Relaxed point defects in RhNi4 (I4/m)

Each is one defect in a periodic cell, named by the atoms that it adds and removes. Nearby atoms may have rearranged, and its site needn't be the most stable one. Unless it was free, the lattice is the bulk crystal's, which may come from another functional.

One interstitial H atom (HNi12Rh3, net moment 11.5 μB), relaxed in r2SCAN with the lattice free:
16
Lattice="0.0022 -5.661 0 5.6559 -0.0022 0 2.8268 2.8294 5.3576" pbc="T T T"
Rh 5.664 -5.618 0.016
Ni 3.405 -4.506 0.013
Ni 1.125 -3.354 0.005
Ni 4.573 -2.237 0.012
Ni 2.291 -1.063 0.035
Ni 5.12 -3.895 1.757
Rh 2.835 -2.787 1.776
Ni 6.232 -1.677 1.779
Ni 3.951 -0.525 1.787
Ni 1.744 0.595 1.78
Ni 6.815 -3.337 3.575
Ni 4.549 -2.211 3.575
Ni 2.293 -1.073 3.575
Rh 5.686 0.01 3.575
Ni 3.366 1.137 3.575
H 5.092 1.769 3.575
